Relaxed structures: P41212 SiO2(100) on Pnma SrY2O4(001)

2 cells of SiO2(100) on 2 of SrY2O4(001), with [001] along [010]; the film is strained by +1.2% and −0.7% in the plane and +0.0% along its normal. The learned potential PET-MAD placed the film on the substrate, for up to three pairs of terminations. DFT then relaxed up to 6 Å on each side of the interface, with the rest of the substrate held and the rest of the film rigid, and the same atoms of each slab alone.

The interface (128 O, 32 Si, 16 Sr and 32 Y atoms), relaxed in r2SCAN+rVV10:
208
Lattice="6.8076 0 0 0 10.0304 0 0 0 56" pbc="T T F"
O 0.852 9.714 6.943
O 4.256 9.714 6.943
O 2.553 2.806 7.529
O 5.957 2.806 7.529
Sr 0.849 7.52 7.697
Sr 4.253 7.52 7.697
Y 2.554 0.623 7.871
Y 5.958 0.623 7.871
Y 0.851 3.994 8.082
Y 4.255 3.994 8.082
O 2.548 5.667 8.178
O 5.952 5.667 8.178
O 2.552 8.536 9.2
O 5.956 8.536 9.2
O 0.85 1.187 9.564
O 4.254 1.187 9.564
O 0.85 4.256 10.227
O 4.254 4.256 10.227
Y 2.552 5.8 10.625
Y 5.956 5.8 10.625
Y 0.851 9.237 10.635
Y 4.255 9.237 10.635
Sr 2.552 2.4 11.017
Sr 5.956 2.4 11.017
O 0.849 7.079 11.427
O 4.253 7.079 11.427
O 2.553 9.882 11.869
O 5.957 9.882 11.869
O 2.553 4.866 12.667
O 5.957 4.866 12.667
O 0.851 2.122 13.152
O 4.255 2.122 13.152
Sr 2.553 7.5 13.457
Sr 5.957 7.5 13.457
Y 2.553 0.778 13.911
Y 5.957 0.778 13.911
Y 0.851 4.243 13.925
Y 4.255 4.243 13.925
O 0.851 9.28 14.318
O 4.255 9.28 14.318
O 0.851 6.284 15.008
O 4.255 6.284 15.008
O 2.553 3.746 15.473
O 5.957 3.746 15.473
O 2.553 0.751 16.163
O 5.957 0.751 16.163
Y 2.553 5.788 16.555
Y 5.957 5.788 16.555
Y 0.851 9.252 16.569
Y 4.255 9.252 16.569
Sr 0.851 2.53 17.023
Sr 4.255 2.53 17.023
O 2.553 7.908 17.328
O 5.957 7.908 17.328
O 0.851 5.164 17.813
O 4.255 5.164 17.813
O 0.851 0.149 18.611
O 4.255 0.149 18.611
O 2.553 2.893 19.097
O 5.957 2.893 19.097
Sr 0.851 7.545 19.401
Sr 4.255 7.545 19.401
Y 2.553 0.772 19.87
Y 5.957 0.772 19.87
Y 0.851 4.237 19.855
Y 4.255 4.237 19.855
O 2.553 5.766 20.262
O 5.957 5.766 20.262
O 2.553 8.762 20.952
O 5.957 8.762 20.952
O 0.851 1.269 21.417
O 4.255 1.269 21.417
O 0.851 4.264 22.107
O 4.255 4.264 22.107
Y 2.553 5.794 22.513
Y 5.957 5.794 22.513
Y 0.851 9.258 22.499
Y 4.255 9.258 22.499
Sr 2.553 2.485 22.967
Sr 5.957 2.485 22.967
O 0.851 7.137 23.272
O 4.255 7.137 23.272
O 2.553 9.882 23.758
O 5.957 9.882 23.758
O 5.982 4.863 24.538
O 2.55 4.915 24.576
O 0.852 2.112 25.018
O 4.247 2.104 25.073
Sr 5.942 7.423 25.374
Sr 2.564 7.469 25.397
Y 2.538 0.763 25.759
Y 5.949 0.759 25.79
Y 0.858 4.231 25.838
Y 4.273 4.272 25.794
O 0.819 9.207 26.107
O 4.253 9.273 26.27
O 4.357 6.206 26.975
O 0.766 6.287 26.974
O 2.593 3.74 27.322
O 5.968 3.678 27.27
O 2.4 0.661 27.986
O 5.999 0.641 28.074
Y 0.847 9.116 28.248
Y 2.545 5.815 28.474
Y 4.176 9.224 28.534
Sr 4.217 2.372 28.596
Y 6.016 5.498 28.634
O 2.533 7.947 28.769
Sr 0.931 2.563 29.016
O 0.998 4.923 29.535
O 6.07 7.953 29.54
O 5.726 3.326 29.992
O 4.132 5.522 30.05
O 3.774 0.594 30.298
Si 6.069 8.164 31.173
O 5.922 9.757 31.48
Si 5.863 3.301 31.571
Si 4.383 5.781 31.624
Si 4.552 0.624 31.694
O 4.828 7.334 31.791
O 0.582 2.802 31.929
O 0.616 7.642 31.9
O 4.873 2.149 32.154
O 5.548 4.771 32.17
O 3.146 5.547 32.615
O 3.785 10.002 32.945
Si 0.995 2.47 33.474
Si 0.839 7.456 33.504
O 1.397 0.916 33.585
O 2.203 3.449 33.898
O 1.042 5.911 33.938
Si 2.413 5.052 33.957
O 2.082 8.375 33.971
Si 2.579 9.908 33.987
O 6.345 7.976 34.298
O 6.501 2.833 34.358
O 3.129 5.338 35.368
O 3.05 0.265 35.478
Si 6.007 3.125 35.863
Si 6.007 8.14 35.863
O 5.557 4.661 36.07
O 5.557 9.676 36.07
O 4.766 2.152 36.209
O 4.766 7.168 36.209
Si 4.313 0.617 36.412
Si 4.313 5.632 36.412
O 0.469 2.796 36.803
O 0.469 7.811 36.803
O 3.866 0.405 37.946
O 3.866 5.42 37.946
Si 0.906 2.583 38.34
Si 0.906 7.598 38.34
O 1.354 1.046 38.546
O 1.354 6.061 38.546
O 2.146 3.556 38.686
O 2.146 8.571 38.686
Si 2.598 0.076 38.888
Si 2.598 5.091 38.888
O 6.443 2.912 39.278
O 6.443 7.928 39.278
O 3.045 0.289 40.422
O 3.045 5.305 40.422
Si 6.007 3.125 40.816
Si 6.007 8.14 40.816
O 5.557 4.661 41.022
O 5.557 9.676 41.022
O 4.766 2.152 41.161
O 4.766 7.168 41.161
Si 4.313 0.617 41.364
Si 4.313 5.632 41.364
O 0.469 2.796 41.755
O 0.469 7.811 41.755
O 3.866 0.405 42.898
O 3.866 5.42 42.898
Si 0.906 2.583 43.292
Si 0.906 7.598 43.292
O 1.354 1.046 43.498
O 1.354 6.061 43.498
O 2.146 3.556 43.638
O 2.146 8.571 43.638
Si 2.598 0.076 43.84
Si 2.598 5.091 43.84
O 6.443 2.912 44.23
O 6.443 7.928 44.23
O 3.047 0.267 45.387
O 3.047 5.282 45.387
Si 6.045 3.097 45.785
Si 6.045 8.112 45.785
O 5.575 4.633 46.014
O 5.575 9.648 46.014
O 4.781 2.132 46.093
O 4.781 7.147 46.093
Si 4.347 0.607 46.296
Si 4.347 5.622 46.296
O 0.54 2.745 46.666
O 0.54 7.76 46.666
O 3.764 0.396 47.821
O 3.764 5.412 47.821
Si 2.321 0.006 48.305
Si 0.587 2.624 48.328
Si 2.321 5.022 48.305
Si 0.587 7.64 48.328
O 1.235 1.085 48.569
O 2.007 3.53 48.632
O 1.235 6.1 48.569
O 2.007 8.545 48.632
O 6.109 2.972 49.065
O 6.109 7.987 49.065

The strained slab of P41212 SiO2(100) alone (64 O and 32 Si atoms), relaxed in r2SCAN+rVV10:
96
Lattice="6.8076 0 0 0 10.0304 0 0 0 32" pbc="T T F"
O 5.042 4.53 6.849
O 2.987 0.205 6.876
O 5.633 9.729 7.448
O 4.965 7.075 7.74
Si 4.17 0.583 7.761
Si 5.98 8.271 7.812
O 4.693 2.132 7.884
Si 5.625 3.408 7.961
O 0.363 2.928 8.087
Si 4.588 5.52 8.08
O 0.638 7.801 8.159
O 3.11 5.641 8.704
O 5.376 4.574 9.164
O 4.04 0.152 9.369
Si 0.951 2.494 9.549
O 1.473 0.969 9.643
Si 0.97 7.545 9.753
O 2.158 3.499 9.948
Si 2.438 5.073 10.082
O 1.103 5.994 10.13
Si 2.665 0.002 10.172
O 2.2 8.467 10.158
O 6.388 8.022 10.453
O 6.524 2.706 10.567
O 3.168 5.33 11.493
O 2.985 0.328 11.722
Si 6.01 3.125 12.035
Si 6.01 8.14 12.035
O 5.56 4.661 12.241
O 5.56 9.676 12.241
O 4.77 2.152 12.381
O 4.77 7.168 12.381
Si 4.317 0.617 12.584
Si 4.317 5.632 12.584
O 0.473 2.796 12.974
O 0.473 7.811 12.974
O 3.87 0.405 14.118
O 3.87 5.421 14.118
Si 0.91 2.583 14.511
Si 0.91 7.598 14.511
O 1.358 1.046 14.718
O 1.358 6.062 14.718
O 2.15 3.556 14.858
O 2.15 8.571 14.858
Si 2.602 0.076 15.06
Si 2.602 5.092 15.06
O 6.447 2.913 15.45
O 6.447 7.928 15.45
O 3.049 0.289 16.594
O 3.049 5.305 16.594
Si 6.01 3.125 16.987
Si 6.01 8.14 16.987
O 5.56 4.661 17.194
O 5.56 9.676 17.194
O 4.77 2.152 17.333
O 4.77 7.168 17.333
Si 4.317 0.617 17.536
Si 4.317 5.632 17.536
O 0.473 2.796 17.926
O 0.473 7.811 17.926
O 3.87 0.405 19.07
O 3.87 5.421 19.07
Si 0.91 2.583 19.463
Si 0.91 7.598 19.463
O 1.358 1.046 19.67
O 1.358 6.062 19.67
O 2.15 3.556 19.81
O 2.15 8.571 19.81
Si 2.602 0.076 20.012
Si 2.602 5.092 20.012
O 6.447 2.913 20.402
O 6.447 7.928 20.402
O 3.051 0.267 21.558
O 3.051 5.282 21.558
Si 6.049 3.097 21.956
Si 6.049 8.112 21.956
O 5.579 4.633 22.185
O 5.579 9.648 22.185
O 4.785 2.132 22.265
O 4.785 7.147 22.265
Si 4.351 0.607 22.467
Si 4.351 5.622 22.467
O 0.544 2.745 22.837
O 0.544 7.76 22.837
O 3.768 0.397 23.993
O 3.768 5.412 23.993
Si 2.325 0.007 24.477
Si 0.591 2.625 24.499
Si 2.325 5.022 24.477
Si 0.591 7.64 24.499
O 1.239 1.085 24.74
O 1.239 6.1 24.74
O 2.011 3.53 24.804
O 2.011 8.545 24.804
O 6.113 2.972 25.236
O 6.113 7.988 25.236

The interface (128 O, 32 Si, 16 Sr and 32 Y atoms), relaxed in r2SCAN+rVV10:
208
Lattice="6.8076 0 0 0 10.0304 0 0 0 57.6" pbc="T T F"
O 0.852 9.714 6.901
O 4.256 9.714 6.901
O 2.553 2.806 7.488
O 5.957 2.806 7.488
Sr 0.849 7.52 7.655
Sr 4.253 7.52 7.655
Y 2.554 0.623 7.829
Y 5.958 0.623 7.829
Y 0.851 3.994 8.04
Y 4.255 3.994 8.04
O 2.548 5.667 8.136
O 5.952 5.667 8.136
O 2.552 8.536 9.158
O 5.956 8.536 9.158
O 0.85 1.187 9.523
O 4.254 1.187 9.523
O 0.85 4.256 10.186
O 4.254 4.256 10.186
Y 2.552 5.8 10.583
Y 5.956 5.8 10.583
Y 0.851 9.237 10.593
Y 4.255 9.237 10.593
Sr 2.552 2.4 10.976
Sr 5.956 2.4 10.976
O 0.849 7.079 11.386
O 4.253 7.079 11.386
O 2.553 9.882 11.827
O 5.957 9.882 11.827
O 2.553 4.866 12.625
O 5.957 4.866 12.625
O 0.851 2.122 13.111
O 4.255 2.122 13.111
Sr 2.553 7.5 13.415
Sr 5.957 7.5 13.415
Y 2.553 0.778 13.869
Y 5.957 0.778 13.869
Y 0.851 4.243 13.884
Y 4.255 4.243 13.884
O 0.851 9.28 14.276
O 4.255 9.28 14.276
O 0.851 6.284 14.966
O 4.255 6.284 14.966
O 2.553 3.746 15.431
O 5.957 3.746 15.431
O 2.553 0.751 16.121
O 5.957 0.751 16.121
Y 2.553 5.788 16.513
Y 5.957 5.788 16.513
Y 0.851 9.252 16.528
Y 4.255 9.252 16.528
Sr 0.851 2.53 16.982
Sr 4.255 2.53 16.982
O 2.553 7.908 17.286
O 5.957 7.908 17.286
O 0.851 5.164 17.772
O 4.255 5.164 17.772
O 0.851 0.149 18.57
O 4.255 0.149 18.57
O 2.553 2.893 19.055
O 5.957 2.893 19.055
Sr 0.851 7.545 19.36
Sr 4.255 7.545 19.36
Y 2.553 0.772 19.828
Y 5.957 0.772 19.828
Y 0.851 4.237 19.814
Y 4.255 4.237 19.814
O 2.553 5.766 20.22
O 5.957 5.766 20.22
O 2.553 8.762 20.91
O 5.957 8.762 20.91
O 0.851 1.269 21.375
O 4.255 1.269 21.375
O 0.851 4.264 22.065
O 4.255 4.264 22.065
Y 2.553 5.794 22.472
Y 5.957 5.794 22.472
Y 0.851 9.258 22.457
Y 4.255 9.258 22.457
Sr 2.553 2.485 22.926
Sr 5.957 2.485 22.926
O 0.851 7.137 23.23
O 4.255 7.137 23.23
O 2.553 9.882 23.716
O 5.957 9.882 23.716
O 2.573 4.861 24.486
O 5.954 4.865 24.487
O 0.864 2.105 25.013
O 4.283 2.104 25.006
Sr 2.567 7.475 25.347
Sr 5.981 7.476 25.342
Y 2.576 0.775 25.744
Y 4.265 4.248 25.749
Y 0.86 4.275 25.732
Y 5.99 0.769 25.758
O 4.309 9.261 26.144
O 0.857 9.27 26.17
O 4.252 6.246 26.836
O 0.873 6.218 26.869
O 2.535 3.736 27.259
O 5.996 3.759 27.256
O 2.602 0.705 27.966
O 5.997 0.757 28.142
Y 4.304 9.172 28.308
Y 5.901 5.791 28.433
Y 0.918 9.154 28.394
Y 2.603 5.772 28.45
Sr 0.878 2.541 28.634
Sr 4.265 2.626 28.77
O 2.636 7.911 28.799
O 5.999 7.93 28.8
O 4.256 4.923 29.448
O 0.734 4.993 29.926
O 2.482 2.301 30.274
O 1.554 9.463 30.841
O 2.022 6.678 31.362
Si 1.113 5.313 31.471
Si 2.277 8.197 31.741
Si 2.646 2.7 31.775
O 3.867 8.42 32.041
O 4.213 2.957 32.178
O 1.878 4.074 32.156
Si 1.156 0.18 32.312
O 6.457 0.603 32.65
O 6.798 5.659 32.574
O 2.085 1.429 32.655
O 1.495 8.81 33.072
Si 4.358 8.446 33.615
Si 4.468 3.433 33.708
O 4.717 5.006 33.887
O 5.678 7.55 33.866
Si 6.027 5.963 33.957
Si 5.827 0.894 34.14
O 4.511 9.985 34.114
O 5.655 2.493 34.281
O 3.124 3.032 34.492
O 3.215 7.742 34.483
O 6.656 0.461 35.442
O 6.701 5.604 35.392
Si 2.69 2.696 35.986
Si 2.69 7.712 35.986
O 2.24 1.16 36.192
O 2.24 6.175 36.192
O 1.45 3.669 36.331
O 1.45 8.684 36.331
Si 0.997 0.189 36.534
Si 0.997 5.204 36.534
O 3.96 3.025 36.925
O 3.96 8.04 36.925
O 0.549 0.401 38.068
O 0.549 5.416 38.068
Si 4.397 3.238 38.462
Si 4.397 8.253 38.462
O 4.845 4.775 38.668
O 4.845 9.79 38.668
O 5.637 2.265 38.809
O 5.637 7.28 38.809
Si 6.089 0.73 39.011
Si 6.089 5.745 39.011
O 3.127 2.909 39.401
O 3.127 7.924 39.401
O 6.536 0.516 40.545
O 6.536 5.532 40.545
Si 2.69 2.696 40.938
Si 2.69 7.712 40.938
O 2.24 1.16 41.144
O 2.24 6.175 41.144
O 1.45 3.669 41.284
O 1.45 8.684 41.284
Si 0.997 0.189 41.486
Si 0.997 5.204 41.486
O 3.96 3.025 41.877
O 3.96 8.04 41.877
O 0.549 0.401 43.02
O 0.549 5.416 43.02
Si 4.397 3.238 43.414
Si 4.397 8.253 43.414
O 4.845 4.775 43.62
O 4.845 9.79 43.62
O 5.637 2.265 43.761
O 5.637 7.28 43.761
Si 6.089 0.73 43.963
Si 6.089 5.745 43.963
O 3.127 2.909 44.353
O 3.127 7.924 44.353
O 6.493 0.487 45.513
O 6.493 5.502 45.513
Si 2.595 2.626 45.834
Si 2.595 7.641 45.834
O 2.217 1.073 45.954
O 2.217 6.089 45.954
O 1.369 3.598 46.201
O 1.369 8.613 46.201
Si 0.978 0.146 46.43
Si 0.978 5.161 46.43
O 3.814 2.9 46.894
O 3.814 7.915 46.894
O 0.671 0.408 47.969
Si 4.86 3.314 47.981
O 0.671 5.424 47.969
Si 4.86 8.33 47.981
O 4.973 4.835 48.291
O 4.973 9.85 48.291
O 5.786 2.252 48.604
O 5.786 7.267 48.604
Si 6.269 0.684 49.059
Si 6.269 5.7 49.059
O 6.449 0.412 50.533
O 6.449 5.427 50.533

The strained slab of P41212 SiO2(100) alone (64 O and 32 Si atoms), relaxed in r2SCAN+rVV10:
96
Lattice="6.8076 0 0 0 10.0304 0 0 0 34.56" pbc="T T F"
O 3.286 3.194 6.762
O 1.751 9.956 8.057
Si 3.038 3.378 8.241
O 2.502 4.996 8.663
O 1.852 2.498 9.031
O 1.614 7.54 9.13
Si 2.452 8.957 9.14
Si 1.39 1.01 9.286
O 4.286 3.27 9.33
O 4.006 8.511 9.297
Si 1.574 5.992 9.361
O 6.711 0.985 9.908
O 2.182 0.001 10.366
O 0.466 5.515 10.362
Si 4.45 3.553 10.88
Si 4.517 8.565 10.854
O 4.793 5.132 11.133
O 5.798 7.584 11.057
O 4.809 0.034 11.325
Si 6.022 1.097 11.363
Si 6.09 6.031 11.389
O 5.613 2.646 11.539
O 3.11 3.209 11.714
O 3.291 7.963 11.729
O 6.779 0.726 12.733
O 6.65 5.816 12.876
Si 2.798 2.91 13.264
Si 2.798 7.925 13.264
O 2.348 1.374 13.47
O 2.348 6.389 13.47
O 1.558 3.882 13.61
O 1.558 8.898 13.61
Si 1.105 0.403 13.812
Si 1.105 5.418 13.812
O 4.069 3.239 14.203
O 4.069 8.254 14.203
O 0.658 0.614 15.346
O 0.658 5.629 15.346
Si 4.506 3.452 15.74
Si 4.506 8.467 15.74
O 4.953 4.989 15.946
O 4.953 10.004 15.946
O 5.745 2.479 16.087
O 5.745 7.494 16.087
Si 6.197 0.943 16.289
Si 6.197 5.958 16.289
O 3.235 3.122 16.679
O 3.235 8.137 16.679
O 6.645 0.73 17.823
O 6.645 5.745 17.823
Si 2.798 2.91 18.216
Si 2.798 7.925 18.216
O 2.348 1.374 18.422
O 2.348 6.389 18.422
O 1.558 3.882 18.562
O 1.558 8.898 18.562
Si 1.105 0.403 18.765
Si 1.105 5.418 18.765
O 4.069 3.239 19.155
O 4.069 8.254 19.155
O 0.658 0.614 20.299
O 0.658 5.629 20.299
Si 4.506 3.452 20.692
Si 4.506 8.467 20.692
O 4.953 4.989 20.899
O 4.953 10.004 20.899
O 5.745 2.479 21.039
O 5.745 7.494 21.039
Si 6.197 0.943 21.241
Si 6.197 5.958 21.241
O 3.235 3.122 21.631
O 3.235 8.137 21.631
O 6.602 0.7 22.791
O 6.602 5.716 22.791
Si 2.704 2.839 23.113
Si 2.704 7.855 23.113
O 2.326 1.287 23.232
O 2.326 6.302 23.232
O 1.478 3.811 23.479
O 1.478 8.827 23.479
Si 1.086 0.359 23.708
Si 1.086 5.374 23.708
O 3.922 3.114 24.172
O 3.922 8.129 24.172
O 0.78 0.622 25.248
O 0.78 5.637 25.248
Si 4.968 3.528 25.259
Si 4.968 8.543 25.259
O 5.082 0.033 25.569
O 5.082 5.048 25.569
O 5.894 2.465 25.882
O 5.894 7.481 25.882
Si 6.378 0.898 26.337
Si 6.378 5.913 26.337
O 6.557 0.626 27.811
O 6.557 5.641 27.811
